Relaxed surfaces of ZrOsSc4Ir3Au2K (P4mm)

Miller indices refer to the conventional cell with roughly a = 3.2 Å, c = 21.5 Å. A slab's termination, or an adsorbate's site, needn't be the most stable one. Unless it was free, the lattice is the bulk crystal's, which may come from another functional.

A (001) slab (4 Au, 6 Ir, 2 K, 2 Os, 8 Sc and 2 Zr atoms), relaxed in PBEsol with the first 18 atoms held:
24
Lattice="4.528 0 0 0 4.528 0 0 0 37.0262" pbc="T T F"
Sc 0 0 12.026
Sc 2.264 2.264 12.026
Ir 2.264 0 13.648
Ir 0 2.264 13.648
Sc 0 0 15.253
Sc 2.264 2.264 15.253
Ir 2.264 0 16.885
Ir 0 2.264 16.885
Zr 0 0 18.564
Zr 2.264 2.264 18.564
Os 2.264 0 20.13
Os 0 2.264 20.13
Sc 0 0 21.776
Sc 2.264 2.264 21.776
Ir 2.264 0 23.402
Ir 0 2.264 23.402
Sc 0 0 25.006
Sc 2.264 2.264 25.006
K 0 0 7.913
Au 2.264 0 10.337
Au 0 2.264 10.337
Au 2.264 0 26.699
Au 0 2.264 26.699
K 2.264 2.264 29.119

A (110) slab (10 Au, 15 Ir, 5 K, 5 Os, 20 Sc and 5 Zr atoms), relaxed in PBEsol:
60
Lattice="4.528 0 0 0 21.4662 0 0 0 24.6161" pbc="T T F"
K 0 10.725 6.798
Sc 0 3.145 7.71
Sc 0 6.218 7.724
Sc 0 15.183 7.716
Sc 0 18.255 7.663
Zr 0 21.444 7.665
Au 2.264 7.907 7.803
Au 2.264 13.486 7.799
Os 2.264 1.539 7.895
Ir 2.264 19.844 7.904
Ir 2.264 4.762 7.969
Ir 2.264 16.639 7.967
K 2.264 10.703 9.733
Au 0 8.055 9.92
Au 0 13.348 9.92
Os 0 1.547 10.031
Sc 2.264 3.164 10.045
Sc 2.264 18.223 10.028
Ir 0 19.828 10.017
Zr 2.264 21.451 10.004
Ir 0 4.783 10.067
Sc 2.264 6.353 10.06
Sc 2.264 15.052 10.055
Ir 0 16.632 10.059
Os 2.264 1.557 12.308
Sc 0 3.185 12.308
Ir 2.264 4.815 12.308
Sc 0 6.427 12.308
Au 2.264 8.132 12.308
K 0 10.705 12.308
Au 2.264 13.278 12.308
Sc 0 14.984 12.308
Ir 2.264 16.6 12.308
Sc 0 18.204 12.308
Ir 2.264 19.816 12.308
Zr 0 21.462 12.308
Ir 0 4.783 14.549
Os 0 1.547 14.585
Sc 2.264 3.164 14.571
Sc 2.264 6.353 14.556
Sc 2.264 15.052 14.561
Ir 0 16.632 14.557
Sc 2.264 18.223 14.588
Ir 0 19.828 14.599
Zr 2.264 21.451 14.612
Au 0 8.055 14.696
Au 0 13.348 14.696
K 2.264 10.703 14.883
Ir 2.264 4.762 16.647
Ir 2.264 16.639 16.649
Os 2.264 1.539 16.721
Ir 2.264 19.844 16.712
Au 2.264 7.907 16.813
Au 2.264 13.486 16.817
Sc 0 3.145 16.906
Sc 0 6.218 16.892
Sc 0 15.183 16.9
Sc 0 18.255 16.953
Zr 0 21.444 16.952
K 0 10.725 17.818

A (215) slab (16 Au, 24 Ir, 8 K, 8 Os, 32 Sc and 8 Zr atoms), relaxed in PBEsol with the first 36 atoms held:
96
Lattice="7.1594 0 0 0 22.6287 0 0 0 26.2685" pbc="T T F"
Ir 2.148 7.144 11.163
Au 3.58 16.035 11.216
Sc 4.296 8.91 11.328
K 1.432 13.39 11.344
Sc 5.728 17.866 11.36
Au 6.443 10.735 11.474
Ir 0.716 19.614 11.532
Sc 2.864 21.383 11.697
Os 5.012 0.543 11.855
Zr 0 2.254 12.039
Ir 2.148 4.074 12.187
Sc 4.296 5.848 12.35
Ir 6.443 7.597 12.521
Au 0.716 16.488 12.575
Sc 1.432 9.363 12.687
K 5.728 13.843 12.702
Sc 2.864 18.319 12.719
Au 3.58 11.188 12.833
Ir 5.012 20.067 12.89
Sc 0 21.836 13.055
Os 2.148 0.996 13.213
Zr 4.296 2.707 13.397
Ir 6.443 4.527 13.545
Sc 1.432 6.301 13.708
Ir 3.58 8.05 13.879
Au 5.012 16.941 13.933
Sc 5.728 9.816 14.045
K 2.864 14.296 14.06
Sc 0 18.772 14.077
Au 0.716 11.641 14.191
Ir 2.148 20.52 14.249
Sc 4.296 22.289 14.414
Os 6.443 1.449 14.572
Zr 1.432 3.16 14.756
Ir 3.58 4.98 14.903
Sc 5.728 6.754 15.066
K 0.481 11.702 7.716
Zr 1.417 0.841 7.995
Os 6.589 21.82 8.081
Sc 5.704 4.444 8.33
Ir 3.628 2.698 8.357
Sc 2.896 7.746 8.647
Sc 4.31 17.248 8.648
Ir 0.738 6.242 8.742
Au 2.084 15.28 8.675
Au 4.88 9.799 8.841
Sc 1.488 20.444 8.923
Ir 6.392 18.75 9.063
Zr 5.678 1.299 9.205
Os 3.446 22.239 9.189
K 4.38 12.973 9.414
Ir 0.598 3.025 9.486
Sc 2.778 4.829 9.565
Au 6.453 15.709 9.631
Ir 4.909 6.601 9.882
Sc 7.059 8.345 9.886
Au 2.121 10.139 10.04
Sc 1.369 17.511 9.991
Ir 3.534 19.115 10.221
Sc 5.688 20.935 10.335
Os 0.722 0.053 10.532
Zr 2.86 1.778 10.661
Ir 5.013 3.622 10.848
Sc 7.15 5.368 11.007
Ir 0.7 8.454 15.196
Sc 2.856 10.212 15.378
Au 2.166 17.433 15.371
Sc 4.31 19.293 15.399
Ir 6.45 21.014 15.569
Sc 1.451 0.148 15.711
Au 4.912 12.051 15.78
Os 3.634 1.975 15.973
K 7.131 14.829 16.078
Zr 5.8 3.695 16.228
Ir 0.806 5.492 16.244
Sc 2.908 7.234 16.507
Ir 5.088 8.962 16.534
Au 6.44 18.024 16.716
Sc 7.152 10.635 16.766
Sc 1.501 19.811 16.828
Ir 3.673 21.557 16.902
Sc 5.81 0.703 17.149
Au 2.213 12.299 17.136
Os 0.885 2.395 17.193
Ir 4.981 5.883 17.365
Zr 2.846 4.199 17.458
Ir 2.024 9.394 17.657
Sc 7.141 7.616 17.769
K 3.864 15.13 17.935
Au 3.724 18.422 17.899
Sc 5.725 20.411 18.094
Ir 0.677 21.922 18.064
Sc 4.274 10.666 18.239
Sc 2.718 0.975 18.371
Au 6.348 12.552 18.448
K 2.205 20.176 20.314

A (213) slab (16 Au, 24 Ir, 8 K, 8 Os, 32 Sc and 8 Zr atoms), relaxed in PBEsol with the first 35 atoms held:
96
Lattice="7.1594 0 0 -1.4319 21.8918 0 0 0 26.6771" pbc="T T F"
Ir 5.012 2.9 11.355
Au 2.148 9.598 11.475
Sc 1.432 19.854 11.613
Sc 0 4.64 11.737
K 4.296 12.249 11.675
Au -0.716 14.889 11.877
Os 3.58 21.61 11.992
Ir 2.148 6.355 12.124
Sc 1.432 16.688 12.247
Zr 0 1.393 12.387
Sc 4.296 8.086 12.508
Ir 3.58 18.401 12.634
Ir 2.148 3.181 12.759
Au 6.443 9.879 12.879
Sc 5.728 20.135 13.017
Sc 4.296 4.921 13.141
K 1.432 12.53 13.079
Au 3.58 15.17 13.281
Os 2.148 -0.001 13.396
Ir 6.443 6.636 13.528
Sc 5.728 16.969 13.651
Zr 4.296 1.674 13.791
Sc 1.432 8.367 13.912
Ir 0.716 18.682 14.038
Ir 6.443 3.462 14.164
Au 3.58 10.16 14.283
Sc 2.864 20.416 14.421
Sc 1.432 5.202 14.545
K 5.728 12.811 14.483
Au 0.716 15.451 14.685
Os 6.443 0.28 14.8
Ir 3.58 6.916 14.932
Sc 2.864 17.25 15.055
Zr 1.432 1.955 15.195
Sc 5.728 8.648 15.316
K 3.346 11.244 8.015
Sc 3.025 16.463 7.992
Os 5.182 20.761 8.08
Zr 1.434 0.531 8.191
Ir 3.793 5.49 8.27
Sc 5.797 7.044 8.34
Ir 5.085 17.662 8.688
Ir 3.603 2.332 8.767
Au 0.633 9.041 8.838
Sc 0.103 19.306 8.751
Sc 5.81 3.961 8.874
Au 4.822 14.518 9.024
Os 2.038 21.056 9.232
Zr 5.68 0.814 9.449
Sc -0.064 16.209 9.426
Ir 0.606 5.79 9.47
Sc 2.796 7.422 9.602
K 0.016 12.119 9.656
Ir 2.112 17.833 9.894
Ir 0.65 2.465 9.975
Au 5.006 9.198 10.009
Au 2.183 14.728 10.173
Sc 4.262 19.621 10.213
Sc 2.789 4.298 10.299
Os -0.698 21.305 10.623
Ir 4.999 6.048 10.783
Sc 4.292 16.475 10.883
Zr 2.868 1.107 10.961
Sc -0.001 7.744 11.14
Ir -0.7 18.145 11.265
Ir 5.007 18.994 15.41
Ir 3.577 3.683 15.569
Au 0.763 10.4 15.761
Sc 0.024 20.735 15.76
Sc 5.722 5.449 15.89
Au 5.063 15.861 16.162
Os 3.629 0.605 16.265
Ir 0.749 7.166 16.396
K 2.872 13.303 16.366
Sc 0.046 17.663 16.442
Zr 5.794 2.273 16.734
Sc 2.905 8.77 16.785
Ir 2.245 19.359 16.782
Ir 0.797 4.07 16.936
Au 4.948 10.602 17.193
Sc 4.376 21.086 17.246
Sc 2.9 5.774 17.412
Os 0.877 0.844 17.516
Ir 5.153 7.406 17.568
Au 2.109 16.417 17.742
Sc 4.324 18.078 17.839
Zr 2.81 2.598 18.023
Ir -0.702 19.634 18.03
Ir 4.879 4.299 18.114
Sc -0.081 9.062 18.093
K -0.22 13.626 18.091
Au 2.151 10.8 18.394
Sc 1.318 21.169 18.533
Sc -0.192 5.785 18.663
Au -0.44 17.097 19.054
K 3.846 15.396 20.289

A (111) slab (10 Au, 15 Ir, 5 K, 5 Os, 20 Sc and 5 Zr atoms), relaxed in PBEsol with the first 22 atoms held:
60
Lattice="4.528 0 0 2.264 21.5853 0 0 0 26.5503" pbc="T T F"
Os 2.264 1.093 11.327
Sc 4.528 2.731 11.5
Ir 2.264 4.348 11.67
Sc 4.528 5.943 11.838
Au 2.264 7.625 12.016
K 4.528 10.16 12.283
Au 2.264 12.706 12.552
Sc 4.528 14.382 12.728
Ir 2.264 15.995 12.899
Sc 4.528 17.591 13.067
Ir 2.264 19.214 13.238
Zr 4.528 20.884 13.414
Os 4.528 0.856 13.578
Sc 2.264 2.494 13.751
Ir 4.528 4.111 13.922
Sc 2.264 5.705 14.09
Au 4.528 7.387 14.267
K 2.264 9.922 14.535
Au 4.528 12.468 14.803
Sc 2.264 14.144 14.98
Ir 4.528 15.758 15.15
Sc 2.264 17.354 15.318
K 4.527 12.036 6.144
Au 2.263 13.562 7.974
Sc 4.527 15.187 8.207
Sc 4.528 18.22 8.473
Ir 2.264 16.579 8.595
Zr 4.528 21.378 8.814
Ir 2.264 19.755 8.88
Os 4.528 1.32 9.201
Sc 2.264 2.946 9.187
K 2.264 10.431 9.398
Sc 2.264 6.019 9.534
Ir 4.528 4.538 9.608
Au 4.528 7.7 9.782
Au 4.528 13.075 10.133
Sc 2.264 14.743 10.499
Ir 4.528 16.316 10.678
Sc 2.264 17.906 10.821
Ir 4.528 19.504 10.981
Zr 2.264 21.13 11.135
Ir 4.528 18.971 15.501
Zr 2.264 20.588 15.686
Os 2.264 0.57 15.832
Sc 4.528 2.175 15.987
Ir 2.264 3.785 16.155
Sc 4.528 5.335 16.307
Au 2.263 7.001 16.653
Au 2.264 12.385 17.019
Ir 2.264 15.562 17.199
Sc 4.528 14.085 17.286
Ir 2.264 18.758 17.597
K 4.528 9.724 17.727
Sc 4.528 17.144 17.674
Os 4.528 0.307 17.952
Zr 4.528 20.315 18.01
Ir 4.528 3.48 18.239
Sc 2.264 1.867 18.321
Sc 2.264 4.89 18.635
Au 4.528 6.517 18.698

A (112) slab (10 Au, 15 Ir, 5 K, 5 Os, 20 Sc and 5 Zr atoms), relaxed in PBEsol with the first 26 atoms held:
60
Lattice="4.528 0 0 0 21.9386 0 0 0 27.7971" pbc="T T F"
K 2.264 9.062 11.682
Zr 0 20.081 11.693
Os 2.264 21.613 12.016
Au 0 11.567 12.211
Sc 0 1.285 12.356
Sc 2.264 13.216 12.558
Ir 2.264 2.876 12.691
Ir 0 14.803 12.893
Sc 0 4.445 13.022
Sc 2.264 16.374 13.225
Au 2.264 6.1 13.371
Ir 0 17.97 13.561
K 0 8.594 13.897
Zr 2.264 19.614 13.908
Os 0 21.145 14.231
Au 2.264 11.099 14.426
Sc 2.264 0.818 14.571
Sc 0 12.748 14.774
Ir 0 2.409 14.906
Ir 2.264 14.336 15.109
Sc 2.264 3.978 15.237
Sc 0 15.906 15.44
Au 0 5.633 15.587
Ir 2.264 17.503 15.777
K 2.264 8.127 16.113
Zr 0 19.146 16.123
Au 0 12.95 7.838
Sc 2.264 14.524 8.112
K 0 9.844 8.705
Ir 0 15.874 8.66
Sc 2.264 17.495 8.708
Ir 0 18.972 9.297
Zr 2.264 20.587 9.395
Os 0 0.116 9.937
Au 2.264 12.202 9.867
Sc 2.264 1.745 10.083
Sc 0 13.821 10.378
Ir 0 3.292 10.668
Sc 2.264 4.781 10.743
Ir 2.264 15.35 10.701
Sc 0 16.916 11.022
Au 0 6.432 11.102
Ir 2.264 18.485 11.35
Os 2.264 20.657 16.443
Au 0 10.757 16.689
Sc 0 0.299 16.769
Ir 2.264 1.873 17.099
Sc 2.264 12.424 17.057
Ir 0 13.914 17.119
Sc 0 3.395 17.419
Sc 2.264 15.455 17.745
Ir 0 17.09 17.826
Au 2.264 5.005 17.93
Zr 2.264 18.585 18.401
Os 0 20.167 18.521
Ir 0 1.343 19.149
K 0 7.373 19.084
Sc 2.264 21.67 19.061
Sc 2.264 2.695 19.686
Au 0 4.259 19.961

A (214) slab (16 Au, 24 Ir, 8 K, 8 Os, 32 Sc and 8 Zr atoms), relaxed in PBEsol with the first 38 atoms held:
96
Lattice="7.1594 0 0 2.8638 22.2172 0 0 0 26.3747" pbc="T T F"
Ir 5.012 3.273 11.108
Sc 8.591 17.09 11.126
Sc 7.159 5.034 11.379
Ir 3.58 18.823 11.405
Ir 2.148 6.769 11.657
Sc 5.728 20.579 11.677
Os 5.012 0.137 11.944
Sc 4.296 8.521 11.93
Zr 7.159 1.834 12.233
Au 6.443 10.334 12.188
K 8.591 12.992 12.219
Au 3.58 15.64 12.254
Ir 2.148 3.642 12.491
Sc 5.728 17.459 12.51
Sc 4.296 5.403 12.762
Ir 7.875 19.193 12.788
Ir 6.443 7.138 13.04
Sc 2.864 20.948 13.061
Os 2.148 0.506 13.328
Sc 1.432 8.89 13.314
Zr 4.296 2.204 13.616
Au 3.58 10.703 13.571
K 5.728 13.362 13.603
Au 7.875 16.009 13.638
Ir 6.443 4.011 13.875
Sc 2.864 17.828 13.893
Sc 1.432 5.772 14.146
Ir 5.012 19.562 14.172
Ir 3.58 7.507 14.424
Sc 7.159 21.317 14.444
Os 6.443 0.876 14.711
Sc 5.728 9.26 14.697
Zr 1.432 2.573 15
Au 7.875 11.072 14.955
K 2.864 13.731 14.986
Au 5.012 16.378 15.021
Ir 3.58 4.38 15.258
Sc 7.159 18.197 15.277
K 3.412 10.817 6.844
Sc 5.938 7.28 7.919
Zr 1.424 0.672 8.107
Au 4.951 14.816 8.101
Os 9.464 21.224 8.093
Au 7.854 9.256 8.214
Sc 7.165 16.766 8.293
Ir 3.637 2.477 8.576
Sc 5.781 4.124 8.636
K 7.319 12.437 8.695
Ir 9.275 18.143 8.876
Sc 4.363 19.814 8.851
Ir 7.751 6.013 9.072
Sc 2.782 7.615 9.156
Au 2.131 15.13 9.17
Os 6.314 21.587 9.228
Au 5.007 9.446 9.337
Zr 5.687 1.026 9.35
Ir 0.64 2.755 9.747
Sc 4.239 16.83 9.727
Sc 2.802 4.59 9.835
Ir 6.403 18.431 10.07
Ir 4.95 6.354 10.226
Sc 8.557 20.214 10.3
K 4.27 12.58 10.444
Sc 7.153 8.101 10.624
Os 3.592 21.95 10.595
Au 2.166 9.938 10.713
Au 6.464 15.326 10.671
Zr 2.867 1.451 10.83
Sc 5.731 6.127 15.507
Ir 9.299 19.924 15.518
Ir 7.871 7.855 15.748
Sc 4.303 21.706 15.758
Os 3.622 1.307 16.144
Sc 2.886 9.565 16.077
Zr 5.802 2.998 16.509
Au 4.937 11.395 16.453
Au 2.178 16.896 16.494
Ir 0.806 4.807 16.619
Sc 4.388 18.67 16.759
Ir 6.533 20.417 16.853
Sc 2.907 6.533 16.991
Ir 5.143 8.229 17.031
K 7.186 13.981 16.987
Sc 8.652 22.169 17.21
Os 0.883 1.625 17.392
Sc 7.111 9.932 17.487
Au 6.563 17.12 17.679
Zr 2.826 3.418 17.764
Ir 4.952 5.095 17.756
Au 2.347 11.547 17.828
Sc 8.527 19.188 18.018
Ir 3.48 20.711 18.002
Sc 7.127 6.847 18.233
Ir 1.947 8.617 18.226
Sc 2.725 0.122 18.469
K 3.821 15.024 18.641

A (214) slab (16 Au, 24 Ir, 8 K, 8 Os, 32 Sc and 8 Zr atoms), relaxed in PBEsol with the first 40 atoms held:
96
Lattice="7.1594 0 0 2.8638 22.2172 0 0 0 26.3756" pbc="T T F"
Zr 1.432 2.573 11.123
Au 7.875 11.072 11.078
K 2.864 13.731 11.109
Au 5.012 16.378 11.144
Ir 3.58 4.38 11.381
Sc 7.159 18.197 11.4
Sc 5.728 6.141 11.652
Ir 9.307 19.931 11.678
Ir 7.875 7.876 11.93
Sc 4.296 21.686 11.951
Os 3.58 1.245 12.218
Sc 2.864 9.629 12.204
Zr 5.728 2.942 12.506
Au 5.012 11.442 12.461
K 7.159 14.1 12.493
Au 9.307 16.747 12.528
Ir 0.716 4.749 12.765
Sc 4.296 18.566 12.783
Sc 2.864 6.51 13.036
Ir 6.443 20.3 13.062
Ir 5.012 8.246 13.314
Sc 8.591 22.055 13.334
Os 0.716 1.614 13.601
Sc 7.159 9.998 13.587
Au 2.148 11.811 13.845
Zr 2.864 3.311 13.89
K 4.296 14.469 13.876
Au 6.443 17.116 13.911
Ir 5.012 5.118 14.148
Sc 8.591 18.935 14.167
Sc 7.159 6.879 14.419
Ir 3.58 20.669 14.445
Sc 2.864 0.207 14.718
Ir 2.148 8.615 14.697
Os 5.012 1.983 14.985
Sc 4.296 10.367 14.971
Au 6.443 12.18 15.228
Zr 7.159 3.68 15.273
K 8.591 14.838 15.26
Au 3.58 17.485 15.295
K 1.937 12.229 7.377
Sc 5.843 20.769 7.923
Ir 2.345 6.762 8.133
Sc 4.359 8.311 8.109
Os 5.121 0.182 8.329
Zr 7.182 1.801 8.352
Au 6.358 10.323 8.452
Au 3.5 15.765 8.56
Sc 5.782 17.556 8.693
Ir 2.101 3.586 8.838
Sc 4.352 5.276 8.84
Ir 7.707 19.25 9.068
Sc 2.811 20.938 9.133
K 5.817 13.436 9.157
Ir 6.324 7.129 9.317
Sc 1.36 8.773 9.351
Os 2.085 0.458 9.463
Zr 4.236 2.192 9.62
Au 3.583 10.569 9.637
Au 7.957 16.115 9.616
Ir 6.376 3.862 10.022
Sc 2.827 17.975 9.967
Sc 1.356 5.702 10.24
Ir 4.977 19.582 10.243
Ir 3.562 7.481 10.611
Sc 7.162 21.35 10.625
Os 6.465 0.852 10.845
Sc 5.73 9.197 10.856
Ir 2.129 5.459 15.539
Sc 5.728 19.368 15.519
Sc 4.292 7.218 15.751
Ir 7.895 21.075 15.776
Sc 7.221 0.624 16.089
Ir 6.484 8.964 16.136
Os 2.205 2.468 16.375
Sc 1.469 10.583 16.408
Au 7.877 18.015 16.748
Zr 4.378 4.11 16.761
Au 3.506 12.436 16.754
Ir 6.542 5.914 16.891
Sc 2.936 19.802 17.021
Ir 5.141 21.44 17.079
K 5.637 15.144 17.229
Sc 1.477 7.634 17.258
Ir 3.734 9.292 17.293
Sc 4.236 1.071 17.524
Os 6.539 2.733 17.567
Sc 5.677 10.98 17.686
Au 7.946 12.78 17.818
Au 5.11 18.288 17.939
Zr 1.42 4.464 18.033
Ir 3.46 6.192 18.036
Ir 9.145 21.843 18.248
Sc 7.127 20.279 18.28
Sc 5.539 7.745 18.49
K 2.364 16.393 19.029

A (213) slab (16 Au, 24 Ir, 8 K, 8 Os, 32 Sc and 8 Zr atoms), relaxed in PBEsol with the first 35 atoms held:
96
Lattice="7.1594 0 0 -1.4319 21.8918 0 0 0 26.6529" pbc="T T F"
Ir 3.58 18.401 11.346
Ir 2.148 3.181 11.471
Au 6.443 9.879 11.591
Sc 5.728 20.135 11.729
K 1.432 12.53 11.79
Sc 4.296 4.921 11.853
Au 3.58 15.17 11.992
Os 2.148 -0.001 12.107
Ir 6.443 6.636 12.24
Sc 5.728 16.969 12.362
Zr 4.296 1.674 12.502
Sc 1.432 8.367 12.623
Ir 0.716 18.682 12.75
Ir 6.443 3.462 12.875
Au 3.58 10.16 12.995
Sc 2.864 20.416 13.133
K 5.728 12.811 13.194
Sc 1.432 5.202 13.257
Au 0.716 15.451 13.396
Os 6.443 0.28 13.512
Ir 3.58 6.916 13.644
Sc 2.864 17.25 13.766
Zr 1.432 1.955 13.906
Sc 5.728 8.648 14.027
Ir 5.012 18.963 14.154
Ir 3.58 3.743 14.279
Au 0.716 10.441 14.399
Sc 0 20.697 14.537
K 2.864 13.092 14.598
Sc 5.728 5.483 14.661
Au 5.012 15.732 14.8
Os 3.58 0.561 14.916
Ir 0.716 7.197 15.048
Sc 0 17.531 15.17
Zr 5.728 2.236 15.31
Au 5.172 14.698 7.736
K 0.381 11.781 8.079
Sc 0.045 16.608 8.105
Os 2.306 21.037 8.195
Zr 5.723 0.805 8.309
Ir 0.925 5.767 8.389
Sc 2.923 7.326 8.455
Ir 2.146 17.926 8.784
Ir 0.734 2.613 8.885
Au 4.927 9.304 8.945
Sc 4.371 19.571 8.862
Sc 2.945 4.24 8.99
Au 2.029 14.828 9.047
Os -0.837 21.326 9.349
Sc 4.225 16.5 9.506
Zr 2.81 1.089 9.564
Ir 4.894 6.071 9.586
Sc -0.073 7.702 9.716
K 4.259 12.324 9.853
Ir -0.764 18.111 9.99
Ir 4.942 2.742 10.09
Au 2.112 9.489 10.112
Sc 1.395 19.884 10.329
Sc -0.078 4.576 10.416
Au -0.685 14.976 10.397
Os 3.591 21.582 10.735
Ir 2.133 6.329 10.899
Sc 1.422 16.73 10.978
Zr 0.002 1.383 11.076
Sc 4.286 8.03 11.249
Sc 2.876 8.91 15.416
Ir 2.146 19.233 15.524
Ir 0.714 3.97 15.685
Au 5.054 10.677 15.862
Sc 4.306 20.996 15.87
Sc 2.859 5.73 16.006
K 0.032 13.438 16.166
Au 2.208 16.152 16.333
Os 0.756 0.888 16.375
Ir 5.048 7.457 16.509
Sc 4.406 17.894 16.701
Zr 2.932 2.552 16.85
Sc 0.051 9.059 16.899
Ir -0.623 19.63 16.886
Ir 5.093 4.365 17.052
Au 2.064 10.915 17.346
Sc 1.494 21.363 17.348
Sc 0.042 6.062 17.53
Os 5.176 1.13 17.639
Au -0.553 16.319 17.587
Ir 2.29 7.701 17.679
K 4.143 13.789 17.944
Sc 1.382 18.343 17.983
Zr -0.056 2.885 18.135
Ir 3.487 19.868 18.052
Ir 2.022 4.583 18.226
Sc 4.205 9.37 18.197
Au -0.726 11.205 18.41
Sc 5.595 21.445 18.617
Sc 4.104 6.086 18.777
K 0.666 13.951 19.798

A (216) slab (16 Au, 24 Ir, 8 K, 8 Os, 32 Sc and 8 Zr atoms), relaxed in PBEsol with the first 42 atoms held:
96
Lattice="7.1594 0 0 -2.8638 23.1216 0 0 0 25.4346" pbc="T T F"
Sc 4.296 22.789 10.604
Os 2.148 1.462 10.657
Zr 4.296 3.181 10.74
K 2.864 14.79 10.721
Ir 6.443 5.007 10.781
Sc 1.432 6.788 10.839
Ir 3.58 8.544 10.908
Sc 5.728 10.316 10.969
Au 0.716 12.147 11.008
Au 2.148 17.954 11.768
Sc 4.296 19.791 11.804
Sc 4.296 0.199 11.934
Ir -0.716 21.545 11.873
Os 6.443 1.994 11.987
Zr 1.432 3.713 12.07
Ir 3.58 5.539 12.11
K 0 15.322 12.051
Sc 5.728 7.32 12.169
Ir 0.716 9.076 12.237
Sc 2.864 10.848 12.299
Au 5.012 12.679 12.337
Au -0.716 18.486 13.097
Sc 1.432 20.323 13.134
Ir 3.58 22.077 13.203
Sc 1.432 0.731 13.263
Os 3.58 2.526 13.316
Zr 5.728 4.246 13.399
Ir 0.716 6.071 13.44
K 4.296 15.854 13.38
Sc 2.864 7.852 13.498
Ir 5.012 9.608 13.566
Sc 0 11.38 13.628
Au 2.148 13.211 13.667
Au 3.58 19.018 14.427
Sc -1.432 20.855 14.463
Ir 0.716 22.61 14.532
Sc 5.728 1.263 14.592
Os 0.716 3.058 14.645
Zr 2.864 4.778 14.728
K 1.432 16.386 14.709
Ir 5.012 6.603 14.769
Sc 0 8.384 14.827
K 1.912 12.875 7.19
Sc -1.463 18.537 7.739
Au 3.462 16.543 7.897
Sc 2.804 21.726 7.995
Zr 2.851 2.061 8.101
Sc -0.036 5.683 8.241
Ir 0.719 19.958 8.187
Os 0.753 0.44 8.252
Ir 4.98 3.895 8.372
Sc 4.335 9.004 8.359
Au -0.848 11.078 8.438
Ir 2.172 7.51 8.53
K -1.368 14.281 8.764
Au 0.683 17.028 8.843
Sc 2.814 18.822 9.154
Ir -2.24 20.463 9.237
Sc -0.055 22.242 9.24
Os 4.933 0.862 9.326
Zr -0.068 2.614 9.292
Ir 2.025 4.35 9.461
Sc 4.207 6.146 9.451
Sc 1.331 9.677 9.554
Au 3.556 11.47 9.61
Ir -0.82 7.926 9.66
Au -2.111 17.44 10.276
Sc -0.014 19.272 10.5
Ir 2.152 21.056 10.577
Ir 2.143 10.098 14.855
Sc 4.304 11.887 14.938
Au -0.775 13.726 15.169
Ir 0.815 0.106 15.786
Au 0.734 19.719 15.835
Sc 2.954 21.501 15.872
Sc 2.927 1.887 15.951
Os 5.106 3.694 16.008
Zr 0.078 5.388 16.142
Ir 2.266 7.215 16.096
Sc 4.351 8.954 16.237
Ir -0.628 10.7 16.18
Sc 1.459 12.347 16.277
Au 3.602 14.12 16.597
K -1.511 16.901 16.679
Ir 4.99 0.564 16.913
Au -2.02 20.132 17
Os 2.208 4.169 17.069
Sc -0.03 22.181 17.087
Sc 0.043 2.369 17.198
Ir -0.735 7.646 17.169
Zr 4.341 5.956 17.342
Ir 3.524 11.206 17.253
Sc 1.439 9.429 17.466
Au 0.803 14.609 17.547
Sc -1.418 12.605 17.704
K 2.379 18.367 18.279
